Relaxed structures from a DFT study of interstitial H in amorphous InGaZnO4

They can include metastable forms and reference structures, such as a clean host or a free molecule. Learned potentials proposed many of the starting structures, and made any amorphous part.

A periodic cell (24 Ga, 1 H, 24 In, 96 O and 24 Zn atoms, charge -1), relaxed in HSE06:
169
Lattice="12.9591 0 0 0 12.9591 0 0 0 12.9591" pbc="T T T"
O 7.515 0.451 0.084
Zn 1.164 10.206 0.231
O 10.395 0.591 0.266
O 3.365 5.868 0.304
In 5.403 6.208 0.372
Zn 11.317 9.822 0.452
In 10.27 2.62 0.585
Zn 8.824 8.277 0.799
In 12.106 6.957 0.851
O 0.443 0.965 1.244
O 7.707 6.784 1.206
O 2.711 9.734 1.243
O 9.545 4.407 1.284
O 12.632 10.964 1.334
Zn 11.807 12.774 1.254
O 6.63 2.561 1.508
O 10.562 8.342 1.509
In 4.321 11.051 1.544
In 2.581 4.401 1.583
O 5.975 9.585 1.609
O 8.858 11.376 1.596
O 3.443 12.922 1.645
Ga 7.071 0.821 1.849
O 4.013 2.986 2.04
Ga 7.258 10.795 2.219
O 5.628 5.417 2.259
O 0.778 7.098 2.273
Zn 1.629 12.661 2.252
O 0.697 4.033 2.395
O 6.119 12.274 2.365
O 11.02 2.516 2.586
Ga 5.652 3.608 2.655
In 2.29 8.363 2.696
Ga 3.709 1.378 2.804
O 11.451 5.974 2.915
Ga 7.659 6.31 3.001
O 8.419 0.913 3.094
In 0.018 2.183 3.08
O 4.149 7.714 3.114
Ga 0.32 5.616 3.25
Zn 9.67 12.317 3.227
O 11.544 12.44 3.206
In 10.165 4.285 3.308
Ga 12.492 10.862 3.254
O 1.996 1.316 3.52
O 2.885 5.278 3.549
O 1.309 11.253 3.499
Zn 10.687 7.797 3.648
O 8.13 4.633 3.662
O 7.412 9.937 3.789
O 4.179 10.686 3.78
Ga 4.613 6.031 3.867
In 5.524 9.037 3.886
O 5.062 1.322 4.078
O 8.846 7.313 4.115
O 11.897 9.36 4.082
O 6.35 7.008 4.168
O 5.386 4.145 4.451
Zn 4.989 12.347 4.474
O 1.933 8.861 4.713
Ga 2.451 10.762 4.946
In 7.901 0.95 5.034
O 0.092 1.937 5.128
O 0.512 5.426 5.055
O 9.134 11.927 5.111
O 10.832 3.953 5.34
Zn 7.19 4.457 5.306
Ga 1.816 1.252 5.448
O 3.079 12.572 5.399
Zn 7.818 10.528 5.549
In 2.418 4.795 5.588
Ga 7.58 7.65 5.553
O 11.342 7.139 5.661
O 2.827 2.783 5.843
O 4.056 6.291 5.751
O 6.57 12.394 5.752
In 4.884 2.575 5.919
Ga 11.832 5.356 5.928
In 12.922 8.946 5.886
O 7.026 2.599 6.019
O 6.246 9.023 6.007
Zn 11.431 2.05 6.165
O 0.872 10.844 6.266
In 3.021 8.043 6.41
O 9.417 1.363 6.484
O 8.782 8.842 6.494
O 7.127 6.02 6.55
O 3.547 10.07 6.568
O 11.603 12.955 6.648
Ga 9.893 12.469 6.699
Ga 10.32 7.906 6.981
O 1.475 0.518 7.23
O 1.159 7.838 7.207
Ga 0.126 12.157 7.255
Ga 5.387 5.995 7.381
O 11.443 9.315 7.385
In 3.307 12.088 7.431
O 4.7 1.044 7.463
O 4.852 4.198 7.536
Ga 6.195 12.827 7.501
Zn 8.122 2.322 7.668
O 2.136 5.117 7.695
O 12.223 5.262 7.699
O 4.402 7.494 8.006
In 5.364 9.467 7.984
O 8.982 11.623 8.037
O 9.651 6.746 8.212
O 5.228 11.5 8.214
O 12.432 2.301 8.301
Zn 8.66 9.705 8.334
Zn 8.124 5.593 8.383
O 7.16 0.884 8.643
Ga 3.377 4.245 8.686
In 0.777 6.435 8.666
Zn 1.383 1.756 8.761
O 8.458 3.748 8.822
Ga 12.18 3.963 8.947
O 6.324 6.028 9.13
O 12.533 11.997 9.071
O 7.058 9.099 9.17
Zn 11.85 9.537 9.233
O 3.007 2.574 9.305
O 2.522 12.082 9.307
Zn 11.723 0.855 9.512
Zn 8.61 12.878 9.54
In 4.884 1.597 9.55
O 12.209 7.455 9.741
O 9.927 1.335 9.847
O 4.133 9.463 9.815
O 9.931 9.216 9.88
O 10.823 4.348 10.147
In 3.977 7.457 10.137
Ga 9.422 3.084 10.229
O 0.469 4.637 10.186
O 3.848 5.249 10.219
In 10.302 6.915 10.201
H 0.242 9.836 10.159
Zn 7.034 7.582 10.34
Ga 0.98 12.094 10.302
O 1.939 7.144 10.431
Zn 5.899 4.682 10.454
O 0.547 0.955 10.639
O 5.971 2.806 10.723
O 4.878 0.017 10.784
In 3.768 11.218 10.795
O 8.453 6.425 10.884
Zn 0.493 8.3 11.024
O 8.163 11.792 11.117
Ga 9.031 10.117 11.194
In 2.146 5.25 11.611
Ga 12.063 4.785 11.676
O 5.453 7.599 11.728
O 1.785 11.297 11.728
Zn 6.327 12.43 11.847
O 8.81 3.192 11.952
O 10.78 6.131 12.227
O 6.564 4.84 12.344
O 7.965 9.097 12.272
O 10.303 10.922 12.256
In 0.759 2.027 12.425
O 11.936 3.071 12.36
Zn 6.837 2.809 12.463
O 5.08 10.961 12.463
O 2.197 3.403 12.645
Zn 6.024 9.28 12.586
In 8.64 5.346 12.67
O 0.375 5.689 12.684
O 12.854 8.703 12.763
Ga 9.103 12.308 12.873

A periodic cell (24 Ga, 1 H, 24 In, 96 O and 24 Zn atoms, charge -1), relaxed in r2SCAN:
169
Lattice="12.9591 0 0 0 12.9591 0 0 0 12.9591" pbc="T T T"
O 7.564 0.565 0.099
O 10.472 0.57 0.131
O 3.346 5.72 0.244
Zn 1.119 10.168 0.164
In 5.408 5.979 0.263
O 7.763 9.9 0.293
In 10.351 2.565 0.599
Zn 8.715 8.239 0.617
Zn 11.233 9.727 0.6
In 11.992 6.859 0.946
O 0.454 0.896 1.099
O 7.647 6.647 1.078
Zn 11.84 12.669 1.093
O 2.676 9.674 1.157
O 9.602 4.359 1.28
O 12.598 10.912 1.327
O 10.427 8.215 1.528
O 6.633 2.463 1.643
In 2.517 4.276 1.563
In 4.267 11.019 1.576
O 3.461 12.912 1.616
O 5.712 9.487 1.77
O 8.919 11.724 1.798
Ga 7.17 0.71 1.95
O 3.963 2.886 2.035
Ga 7.359 10.624 2.032
Zn 1.624 12.616 2.108
O 5.556 5.309 2.212
O 0.783 6.969 2.222
O 0.616 3.904 2.387
O 6.197 12.165 2.372
O 10.957 2.442 2.639
Ga 5.582 3.511 2.702
In 2.19 8.38 2.658
Ga 3.658 1.299 2.861
O 11.453 5.915 2.938
Ga 7.604 6.257 2.925
In 12.901 1.977 3.078
O 8.492 1.097 3.183
O 3.999 7.668 3.199
O 11.775 12.621 3.166
In 10.136 4.254 3.333
Ga 0.355 5.51 3.258
Ga 12.553 10.921 3.268
O 1.412 11.174 3.341
Zn 9.881 12.635 3.25
O 1.913 1.232 3.513
O 2.808 5.158 3.541
O 8.088 4.588 3.617
Zn 10.584 7.823 3.588
O 7.427 9.907 3.742
Ga 4.53 5.99 3.827
In 5.451 9.02 3.856
O 11.842 9.38 3.938
O 4.158 10.733 3.854
O 5.049 1.273 4.096
O 6.289 6.939 4.061
O 8.777 7.272 4.059
Zn 5.209 12.286 4.384
O 5.317 4.088 4.472
O 1.881 8.871 4.687
Ga 2.441 10.815 4.931
In 7.997 1.032 5.117
O 0.49 5.423 5.082
O 12.913 1.73 5.172
O 9.431 12.067 5.154
Zn 7.127 4.45 5.255
Zn 8.166 10.61 5.315
O 10.792 4.039 5.393
O 3.012 12.613 5.425
Ga 1.724 1.131 5.47
Ga 7.469 7.672 5.457
In 2.407 4.726 5.622
O 11.232 7.205 5.597
O 4.005 6.257 5.728
O 6.715 12.409 5.736
In 12.867 8.913 5.75
In 4.842 2.492 5.949
O 2.732 2.675 5.897
Ga 11.802 5.471 5.922
O 0.618 10.929 5.896
O 5.988 8.795 5.961
O 7.05 2.645 6.077
Zn 11.429 2.304 6.223
In 3.014 8.061 6.339
O 8.664 8.93 6.392
O 7.088 6.018 6.483
O 9.562 1.461 6.579
O 3.396 10.139 6.622
Ga 10.221 8.021 6.931
Ga 9.89 12.552 6.875
O 1.123 7.911 7.161
O 11.4 9.385 7.23
O 1.355 0.358 7.289
Ga 5.322 5.987 7.341
Ga 0.148 11.87 7.343
O 4.736 4.199 7.43
O 4.809 1.002 7.487
In 3.426 12.195 7.457
Ga 6.367 12.772 7.549
O 11.505 12.707 7.646
Zn 8.12 2.399 7.722
O 2.035 5.105 7.705
O 12.12 5.463 7.72
In 5.325 9.42 7.944
O 8.599 11.743 7.93
O 4.319 7.454 8.012
O 12.428 2.424 8.11
Zn 8.117 5.674 8.162
O 5.335 11.456 8.212
O 9.578 6.935 8.274
Zn 8.534 9.809 8.318
Zn 1.393 1.72 8.647
Ga 3.311 4.203 8.649
O 7.194 0.98 8.711
In 0.767 6.567 8.655
Ga 12.21 4.052 8.849
O 8.411 3.837 8.911
O 6.311 5.918 9.087
O 7.033 8.94 9.079
Zn 11.852 9.603 9.103
O 0.152 11.055 9.051
Zn 11.662 0.931 9.24
O 2.907 2.568 9.326
O 2.725 12.316 9.39
In 5.099 1.831 9.642
Zn 8.538 12.85 9.636
O 9.967 9.586 9.681
O 9.894 1.292 9.796
O 12.222 7.736 9.832
O 4.165 9.465 9.837
O 10.863 4.244 10.097
O 0.449 4.704 10.128
Ga 9.482 3.022 10.211
H 8.251 5.104 10.183
O 3.875 5.205 10.184
In 4.023 7.443 10.155
Zn 5.801 4.347 10.262
In 10.195 7.269 10.29
Zn 7.068 7.476 10.317
Ga 1.129 12.022 10.256
O 0.352 0.795 10.427
O 1.973 7.087 10.415
O 8.428 5.924 10.68
O 5.085 0.124 10.795
In 3.926 11.291 10.78
O 8.185 11.738 11.178
Ga 9.06 10.047 11.27
Zn 0.463 7.687 11.418
In 2.174 5.112 11.523
O 8.737 8.232 11.547
Ga 12.015 4.797 11.584
O 1.854 11.271 11.731
O 5.57 7.54 11.761
O 8.863 3.115 11.945
Zn 6.389 12.378 11.962
O 6.513 4.514 12.188
O 10.706 6.112 12.162
In 0.695 1.909 12.251
O 11.974 3.118 12.36
O 10.316 10.856 12.355
O 0.332 5.861 12.491
O 5.103 10.952 12.499
O 2.109 3.31 12.584
Zn 7.07 2.659 12.714
In 8.662 5.257 12.682
O 12.776 8.67 12.848
Zn 5.956 9.199 12.764
Ga 9.134 12.258 12.945

A periodic cell (24 Ga, 1 H, 24 In, 96 O and 24 Zn atoms, charge -1), relaxed in HSE06:
169
Lattice="12.9591 0 0 0 12.9591 0 0 0 12.9591" pbc="T T T"
O 7.538 0.574 0.091
O 10.457 0.576 0.146
O 3.346 5.706 0.227
In 5.4 5.958 0.245
Zn 1.131 10.155 0.168
O 7.749 9.883 0.318
In 10.367 2.569 0.591
Zn 8.726 8.236 0.623
Zn 11.258 9.727 0.586
In 12.011 6.868 0.938
O 0.448 0.908 1.098
O 7.674 6.633 1.081
Zn 11.838 12.676 1.103
O 2.665 9.678 1.198
O 9.602 4.342 1.275
O 12.611 10.914 1.327
O 10.453 8.212 1.519
In 2.531 4.278 1.551
In 4.251 11.02 1.593
O 3.448 12.903 1.628
O 6.638 2.462 1.661
O 5.691 9.506 1.791
O 8.866 11.773 1.792
Ga 7.188 0.707 1.952
O 3.96 2.881 2.01
Ga 7.334 10.639 2.027
Zn 1.612 12.629 2.131
O 5.539 5.308 2.191
O 0.787 6.983 2.227
O 0.642 3.914 2.377
O 6.186 12.184 2.377
O 10.987 2.456 2.621
Ga 5.566 3.514 2.688
In 2.205 8.367 2.677
Ga 3.653 1.304 2.852
O 11.468 5.906 2.917
Ga 7.631 6.273 2.926
In 12.921 2.008 3.076
O 8.486 1.109 3.208
Ga 0.37 5.513 3.246
O 4.009 7.683 3.232
O 11.75 12.596 3.153
In 10.156 4.25 3.318
Ga 12.546 10.915 3.263
Zn 9.864 12.645 3.256
O 1.392 11.196 3.372
O 1.914 1.249 3.509
O 2.822 5.163 3.529
O 8.13 4.622 3.631
Zn 10.604 7.806 3.585
O 7.423 9.923 3.732
Ga 4.539 5.994 3.821
In 5.456 9.034 3.876
O 4.165 10.743 3.87
O 6.297 6.929 4.048
O 11.834 9.389 3.964
O 5.016 1.288 4.099
O 8.773 7.312 4.053
Zn 5.242 12.298 4.37
O 5.318 4.09 4.455
O 1.875 8.875 4.688
Ga 2.439 10.816 4.938
In 7.986 1.057 5.129
O 0.507 5.406 5.064
O 12.919 1.722 5.156
Zn 7.122 4.451 5.237
Zn 8.381 10.471 5.23
O 9.453 12.038 5.158
O 10.822 4.028 5.37
O 2.987 12.613 5.442
Ga 1.729 1.14 5.469
Ga 7.458 7.646 5.463
In 2.421 4.736 5.614
O 11.241 7.178 5.593
O 3.997 6.265 5.725
O 6.689 12.512 5.746
In 12.873 8.925 5.761
In 4.837 2.495 5.946
O 2.736 2.691 5.878
Ga 11.828 5.454 5.909
O 0.63 10.915 5.939
O 5.992 8.768 5.96
O 7.037 2.663 6.084
Zn 11.436 2.291 6.219
In 3.011 8.063 6.336
O 8.689 8.88 6.397
O 7.084 6.011 6.487
O 9.544 1.453 6.567
O 3.395 10.124 6.615
Ga 10.243 7.969 6.94
Ga 9.883 12.554 6.873
O 1.126 7.895 7.147
O 11.401 9.345 7.234
O 1.354 0.374 7.297
Ga 5.319 5.991 7.343
O 4.726 4.211 7.423
Ga 0.148 11.894 7.35
O 4.767 1.026 7.507
In 3.412 12.185 7.453
Ga 6.313 12.812 7.536
O 11.511 12.746 7.609
Zn 8.092 2.394 7.735
O 2.035 5.106 7.696
O 12.131 5.457 7.708
In 5.334 9.419 7.939
O 4.322 7.461 8.008
O 8.659 11.719 7.955
O 12.421 2.437 8.122
Zn 8.11 5.667 8.174
O 5.32 11.453 8.157
O 9.584 6.917 8.294
Zn 8.55 9.796 8.319
Ga 3.308 4.209 8.644
In 0.771 6.563 8.643
O 7.187 0.959 8.705
Zn 1.379 1.735 8.652
O 8.415 3.831 8.922
Ga 12.203 4.064 8.853
O 6.309 5.922 9.089
O 7.034 8.935 9.064
Zn 11.849 9.598 9.1
O 0.106 11.091 9.063
Zn 11.657 0.932 9.237
O 2.89 2.586 9.333
O 2.712 12.267 9.378
Zn 8.539 12.835 9.624
In 5.06 1.826 9.663
O 9.972 9.57 9.702
O 9.891 1.289 9.807
O 12.213 7.723 9.822
O 4.19 9.458 9.842
O 10.867 4.229 10.104
O 0.442 4.72 10.127
In 4.015 7.445 10.143
Ga 9.48 3.017 10.219
H 8.265 5.108 10.199
O 3.863 5.216 10.177
Zn 5.798 4.345 10.258
In 10.189 7.277 10.3
Zn 7.06 7.483 10.324
Ga 1.122 12.022 10.258
O 0.357 0.795 10.448
O 1.974 7.088 10.397
O 8.43 5.926 10.697
O 5.059 0.1 10.779
In 3.907 11.271 10.785
O 8.181 11.734 11.191
Ga 9.063 10.05 11.28
Zn 0.447 7.667 11.398
In 2.17 5.113 11.514
Ga 12.014 4.8 11.583
O 8.734 8.24 11.551
O 1.851 11.246 11.714
O 5.552 7.534 11.77
O 8.867 3.119 11.951
Zn 6.366 12.374 11.959
O 6.516 4.511 12.191
O 10.711 6.115 12.158
In 0.692 1.917 12.259
O 11.982 3.124 12.361
O 10.296 10.858 12.379
O 0.331 5.863 12.487
O 5.078 10.949 12.508
O 2.095 3.319 12.572
Zn 7.072 2.656 12.726
In 8.67 5.248 12.688
O 12.789 8.664 12.834
Zn 5.938 9.2 12.785
Ga 9.119 12.272 12.94

A periodic cell (24 Ga, 24 In, 96 O and 24 Zn atoms), relaxed in r2SCAN:
168
Lattice="12.9591 0 0 0 12.9591 0 0 0 12.9591" pbc="T T T"
Ga 9.126 12.302 0.049
Zn 1.133 10.199 0.145
O 7.543 0.59 0.161
O 10.45 0.63 0.16
O 3.35 5.747 0.277
In 5.411 5.947 0.25
O 7.757 9.911 0.36
In 10.367 2.619 0.618
Zn 8.763 8.285 0.56
Zn 11.253 9.741 0.578
In 12.029 6.888 0.944
O 0.444 0.924 1.076
O 7.658 6.69 1.06
O 2.691 9.676 1.127
Zn 11.836 12.685 1.053
O 9.563 4.386 1.296
O 12.613 10.942 1.297
O 10.457 8.231 1.508
In 2.515 4.285 1.572
In 4.262 11.021 1.63
O 3.461 12.92 1.624
O 6.658 2.467 1.735
O 5.695 9.477 1.843
O 8.9 11.772 1.856
Ga 7.183 0.706 2.023
O 3.975 2.905 2.031
Ga 7.364 10.62 2.077
Zn 1.613 12.655 2.086
O 5.575 5.33 2.216
O 0.805 6.966 2.218
O 0.606 3.915 2.375
O 6.194 12.166 2.414
In 2.201 8.388 2.634
O 10.952 2.491 2.66
Ga 5.58 3.532 2.729
Ga 3.649 1.32 2.857
O 11.457 5.943 2.94
Ga 7.594 6.294 2.916
In 12.884 1.989 3.087
O 11.793 12.655 3.14
O 8.515 1.127 3.233
Ga 12.548 10.943 3.24
In 10.121 4.302 3.343
Ga 0.35 5.515 3.257
O 3.961 7.692 3.338
O 1.409 11.183 3.285
Zn 9.91 12.693 3.286
O 1.897 1.273 3.505
O 8.08 4.631 3.639
O 2.811 5.152 3.56
Zn 10.578 7.852 3.574
Ga 4.533 5.987 3.85
O 7.434 9.918 3.788
In 5.453 9.035 3.921
O 11.821 9.415 3.919
O 4.158 10.751 3.876
O 5.025 1.295 4.104
O 6.288 6.949 4.085
O 8.773 7.312 4.059
Zn 5.232 12.308 4.376
O 5.321 4.117 4.491
O 1.846 8.905 4.659
Ga 2.404 10.826 4.872
O 0.478 5.429 5.081
In 7.999 1.098 5.154
O 12.886 1.737 5.194
O 9.488 12.13 5.223
Zn 7.139 4.495 5.288
Zn 8.303 10.627 5.266
O 10.774 4.086 5.411
O 2.942 12.613 5.377
Ga 1.703 1.138 5.464
Ga 7.487 7.684 5.478
In 2.374 4.724 5.641
O 11.213 7.247 5.598
In 12.864 8.941 5.728
O 6.73 12.446 5.706
O 4.006 6.211 5.756
In 4.824 2.518 5.937
O 2.711 2.679 5.933
Ga 11.792 5.522 5.918
O 0.581 10.978 5.863
O 5.988 8.769 6.014
O 7.01 2.677 6.107
Zn 11.396 2.366 6.218
In 3.01 8.055 6.277
O 8.683 8.989 6.416
O 7.123 6.042 6.527
O 3.381 10.124 6.582
O 9.499 1.553 6.664
Ga 10.242 8.077 6.957
Ga 9.842 12.662 6.954
O 1.124 7.875 7.101
O 11.448 9.415 7.229
O 1.351 0.367 7.314
O 4.748 0.893 7.337
Ga 5.316 6.026 7.309
Ga 0.099 11.903 7.322
In 3.377 12.088 7.364
O 4.851 4.183 7.516
Ga 6.477 12.674 7.542
O 12.143 5.515 7.712
O 11.455 12.707 7.746
Zn 7.913 2.424 7.821
O 2.066 5.045 7.753
O 8.401 11.95 7.935
O 4.26 7.487 7.972
In 5.333 9.408 7.987
O 12.401 2.472 8.124
O 5.312 11.468 8.229
Zn 8.093 5.813 8.318
O 9.594 7.007 8.31
Zn 8.533 9.936 8.288
Zn 1.331 1.84 8.567
In 0.813 6.582 8.645
Ga 3.419 4.24 8.7
O 6.913 1.037 8.846
Ga 12.165 4.113 8.843
O 0.288 11.064 9.004
O 8.067 3.868 9.065
O 6.233 6.191 9.06
O 7.068 9.089 9.136
Zn 11.893 9.637 9.104
Zn 11.604 1 9.287
O 2.976 2.536 9.274
In 4.562 1.158 9.414
O 2.897 12.445 9.402
O 10.03 10.052 9.517
Zn 8.419 0.062 9.728
O 9.799 1.448 9.717
O 12.199 7.761 9.837
O 4.175 9.424 9.87
O 10.775 4.385 10.038
O 0.425 4.683 10.134
In 4.12 7.363 10.124
Ga 9.386 3.176 10.219
O 3.906 5.171 10.24
Ga 1.204 12.11 10.186
Zn 6.609 4.817 10.334
In 10.217 7.09 10.33
O 0.374 0.848 10.384
O 2.007 7.095 10.391
Zn 7.225 7.716 10.45
O 8.314 6.035 10.737
In 3.908 11.19 10.886
O 4.989 0.142 11.069
Ga 9.247 10.226 11.153
O 8.197 11.828 11.228
Zn 0.492 7.713 11.39
In 2.201 5.15 11.536
O 8.984 8.427 11.492
Ga 12.053 4.806 11.584
O 1.865 11.293 11.669
O 5.621 7.538 11.793
O 8.864 3.149 11.975
Zn 6.401 12.321 12.077
In 0.695 1.94 12.243
O 6.474 4.406 12.203
O 10.743 6.08 12.199
O 11.944 3.111 12.286
O 10.366 10.967 12.404
O 0.359 5.885 12.481
O 2.109 3.335 12.574
O 5.123 10.903 12.561
In 8.687 5.303 12.667
Zn 7.141 2.643 12.838
O 12.805 8.692 12.826
Zn 5.972 9.152 12.867
